Relaxed crystal structures

PbO (Aem2), relaxed in r2SCAN+rVV10:
{"group": "Aem2", "cell": {"a": 6.057, "b": 4.871, "c": 5.07}, "sites": [["Pb", "4c", 0.229, 0.25, 0], ["O", "4c", 0.1344, 0.25, 0.444]]}

PbO (Pcca), relaxed in r2SCAN+rVV10:
{"group": "Pcca", "cell": {"a": 9.668, "b": 6.008, "c": 5.194}, "sites": [["Pb", "8f", 0.1237, 0.2295, 0.0059], ["O", "8f", 0.1252, 0.1342, 0.4318]]}

PbO (Aem2), relaxed in r2SCAN+rVV10:
{"group": "Aem2", "cell": {"a": 5.978, "b": 14.377, "c": 5.297}, "sites": [["Pb", "4c", 0.2303, 0.25, 0.49], ["Pb", "8d", 0.2294, 0.0846, 0.0038], ["O", "4c", 0.1328, 0.25, 0.078], ["O", "8d", 0.1347, 0.0835, 0.4198]]}

PbO (Aem2), relaxed in r2SCAN+rVV10:
{"group": "Aem2", "cell": {"a": 5.956, "b": 23.798, "c": 5.378}, "sites": [["Pb", "8d", 0.2297, 0.051, 0.003], ["Pb", "8d", 0.2303, 0.1504, 0.4855], ["Pb", "4c", 0.2293, 0.25, 0.0012], ["O", "8d", 0.1342, 0.0504, 0.4122], ["O", "8d", 0.133, 0.1505, 0.08], ["O", "4c", 0.1346, 0.25, 0.4071]]}

Pb2O3 (R3c), relaxed in r2SCAN+rVV10:
{"group": "R3c", "cell": {"a": 6.001, "c": 14.522}, "sites": [["Pb", "6a", 0, 0, 0], ["Pb", "6a", 0, 0, 0.2323], ["O", "18b", 0.4401, 0.0292, 0.9619]]}

PbO (Aem2), relaxed in r2SCAN+rVV10:
{"group": "Aem2", "cell": {"a": 5.943, "b": 42.628, "c": 5.434}, "sites": [["Pb", "8d", 0.2297, 0.0284, 0.003], ["Pb", "8d", 0.2302, 0.0837, 0.4827], ["Pb", "8d", 0.2296, 0.1392, 0.0008], ["Pb", "8d", 0.2299, 0.1946, 0.4826], ["Pb", "4c", 0.2297, 0.25, 0.0008], ["O", "8d", 0.1339, 0.0281, 0.4078], ["O", "8d", 0.1329, 0.0838, 0.0812], ["O", "8d", 0.1339, 0.1392, 0.4024], ["O", "8d", 0.1335, 0.1946, 0.0812], ["O", "4c", 0.1336, 0.25, 0.4022]]}

PbO (Pmc21), relaxed in r2SCAN+rVV10:
{"group": "Pmc2_1", "cell": {"a": 4.794, "b": 11.952, "c": 5.286}, "sites": [["Pb", "2a", 0, 0.1147, 0.0223], ["Pb", "2b", 0.5, 0.1141, 0.51], ["Pb", "2a", 0, 0.616, -0.0132], ["Pb", "2b", 0.5, 0.6148, 0.4879], ["O", "2a", 0, 0.0671, 0.436], ["O", "2b", 0.5, 0.0679, 0.0959], ["O", "2a", 0, 0.567, 0.4047], ["O", "2b", 0.5, 0.568, 0.9135]]}

PbO (Aem2), relaxed in r2SCAN+rVV10:
{"group": "Aem2", "cell": {"a": 5.948, "b": 33.213, "c": 5.415}, "sites": [["Pb", "8d", 0.2297, 0.0365, 0.003], ["Pb", "8d", 0.2301, 0.1075, 0.4837], ["Pb", "8d", 0.2295, 0.1788, 0.001], ["Pb", "4c", 0.23, 0.25, 0.4837], ["O", "8d", 0.134, 0.0361, 0.4093], ["O", "8d", 0.133, 0.1077, 0.0808], ["O", "8d", 0.134, 0.1788, 0.404], ["O", "4c", 0.1334, 0.25, 0.081]]}

PbO (Aem2), relaxed in r2SCAN:
{"group": "Aem2", "cell": {"a": 6.173, "b": 33.307, "c": 5.533}, "sites": [["Pb", "8d", 0.2202, 0.0366, 0.0058], ["Pb", "8d", 0.2207, 0.1075, 0.4766], ["Pb", "8d", 0.2204, 0.1788, 0.003], ["Pb", "4c", 0.2205, 0.25, 0.4762], ["O", "8d", 0.1276, 0.0362, 0.403], ["O", "8d", 0.1271, 0.1076, 0.0819], ["O", "8d", 0.1273, 0.1788, 0.3971], ["O", "4c", 0.1272, 0.25, 0.082]]}
